Relaxed surfaces of NdSBr (P21/c)

Miller indices refer to the conventional cell with roughly a = 6.9 Å, b = 7.0 Å, c = 6.9 Å, beta = 99.3°. A slab's termination, or an adsorbate's site, needn't be the most stable one. Unless it was free, the lattice is the bulk crystal's, which may come from another functional.

A (100) slab (8 Br, 8 Nd and 8 S atoms), relaxed in PBEsol:
24
Lattice="6.9061 0 0 0 7.0231 0 0 0 28.0462" pbc="T T F"
Br 1.748 1.19 7.655
Br 5.202 2.321 7.655
Nd 3.934 0.401 9.453
Nd 0.481 3.11 9.453
S 2.257 5.209 10.127
S 5.71 5.326 10.127
S 5.716 1.702 11.143
S 2.262 1.81 11.143
Nd 4.041 3.845 11.822
Nd 0.588 6.689 11.822
Br 6.58 4.402 13.467
Br 3.127 6.133 13.467
Br 0.209 0.891 14.579
Br 3.662 2.621 14.579
Nd 2.748 0.334 16.224
Nd 6.201 3.178 16.224
S 1.074 5.213 16.903
S 4.527 5.321 16.903
S 4.532 1.697 17.92
S 1.079 1.814 17.92
Nd 2.855 3.913 18.593
Nd 6.308 6.622 18.593
Br 5.041 4.702 20.391
Br 1.588 5.833 20.391

A (100) slab with CO added as an adsorbate (8 Br, 1 C, 8 Nd, 1 O and 8 S atoms), relaxed in PBEsol with the first 16 atoms held:
26
Lattice="6.9061 0 0 0 7.0231 0 0 0 28.0462" pbc="T T F"
Br 1.748 1.19 6.405
Br 5.202 2.321 6.405
Nd 3.934 0.401 8.203
Nd 0.481 3.11 8.203
S 2.257 5.209 8.877
S 5.71 5.326 8.877
S 5.716 1.702 9.893
S 2.262 1.81 9.893
Nd 4.041 3.845 10.572
Nd 0.588 6.689 10.572
Br 6.58 4.402 12.217
Br 3.127 6.133 12.217
Br 0.209 0.891 13.329
Br 3.662 2.621 13.329
Nd 2.748 0.334 14.974
Nd 6.201 3.178 14.974
S 1.066 5.234 15.652
S 4.511 5.295 15.656
S 1.048 1.753 16.675
S 4.498 1.766 16.684
Nd 2.768 3.913 17.338
Nd 6.229 6.634 17.365
Br 0.617 4.707 19.18
Br 4.059 5.756 19.198
C 6.398 0.905 19.742
O 6.448 1.389 20.762

A (100) slab (8 Br, 8 Nd and 8 S atoms), relaxed in PBEsol with the first 16 atoms held:
24
Lattice="6.9061 0 0 0 7.0231 0 0 0 28.0462" pbc="T T F"
Br 1.748 1.19 6.405
Br 5.202 2.321 6.405
Nd 3.934 0.401 8.203
Nd 0.481 3.11 8.203
S 2.257 5.209 8.877
S 5.71 5.326 8.877
S 5.716 1.702 9.893
S 2.262 1.81 9.893
Nd 4.041 3.845 10.572
Nd 0.588 6.689 10.572
Br 6.58 4.402 12.217
Br 3.127 6.133 12.217
Br 0.209 0.891 13.329
Br 3.662 2.621 13.329
Nd 2.748 0.334 14.974
Nd 6.201 3.178 14.974
S 1.065 5.237 15.657
S 4.519 5.3 15.661
S 1.043 1.746 16.675
S 4.497 1.762 16.679
Nd 2.766 3.911 17.353
Nd 6.22 6.62 17.36
Br 0.613 4.719 19.17
Br 4.07 5.769 19.183

A (100) slab (8 Br, 8 Nd and 8 S atoms), relaxed in HSE06+D4 with the first 16 atoms held:
24
Lattice="6.9061 0 0 0 7.0231 0 0 0 28.0462" pbc="T T F"
Br 1.748 1.19 6.405
Br 5.202 2.321 6.405
Nd 3.934 0.401 8.203
Nd 0.481 3.11 8.203
S 2.257 5.209 8.877
S 5.71 5.326 8.877
S 5.716 1.702 9.893
S 2.262 1.81 9.893
Nd 4.041 3.845 10.572
Nd 0.588 6.689 10.572
Br 6.58 4.402 12.217
Br 3.127 6.133 12.217
Br 0.209 0.891 13.329
Br 3.662 2.621 13.329
Nd 2.748 0.334 14.974
Nd 6.201 3.178 14.974
S 1.08 5.213 15.726
S 4.533 5.322 15.726
S 4.533 1.691 16.716
S 1.08 1.82 16.716
Nd 2.864 3.904 17.462
Nd 6.317 6.631 17.462
Br 5.143 4.584 19.265
Br 1.69 5.951 19.265

A (100) slab with CO added as an adsorbate (8 Br, 1 C, 8 Nd, 1 O and 8 S atoms), relaxed in HSE06+D4 with the first 16 atoms held:
26
Lattice="6.9061 0 0 0 7.0231 0 0 0 28.0462" pbc="T T F"
Br 1.748 1.19 6.405
Br 5.202 2.321 6.405
Nd 3.934 0.401 8.203
Nd 0.481 3.11 8.203
S 2.257 5.209 8.877
S 5.71 5.326 8.877
S 5.716 1.702 9.893
S 2.262 1.81 9.893
Nd 4.041 3.845 10.572
Nd 0.588 6.689 10.572
Br 6.58 4.402 12.217
Br 3.127 6.133 12.217
Br 0.209 0.891 13.329
Br 3.662 2.621 13.329
Nd 2.748 0.334 14.974
Nd 6.201 3.178 14.974
S 1.062 5.238 15.733
S 4.514 5.301 15.735
S 1.047 1.743 16.713
S 4.496 1.777 16.728
Nd 2.757 3.904 17.458
Nd 6.217 6.645 17.493
Br 0.467 4.548 19.291
Br 3.902 5.924 19.308
C 6.537 0.957 19.974
O 6.608 1.409 21.002
